Relaxed crystal structures

SmFe4Co (P-6m2), relaxed in r2SCAN:
{"group": "P-6m2", "cell": {"a": 5.132, "c": 3.944}, "sites": [["Sm", "1a", 0, 0, 0], ["Fe", "1c", "1/3", "2/3", 0], ["Fe", "3k", 0.5001, 0.4999, 0.5], ["Co", "1e", "2/3", "1/3", 0]]}
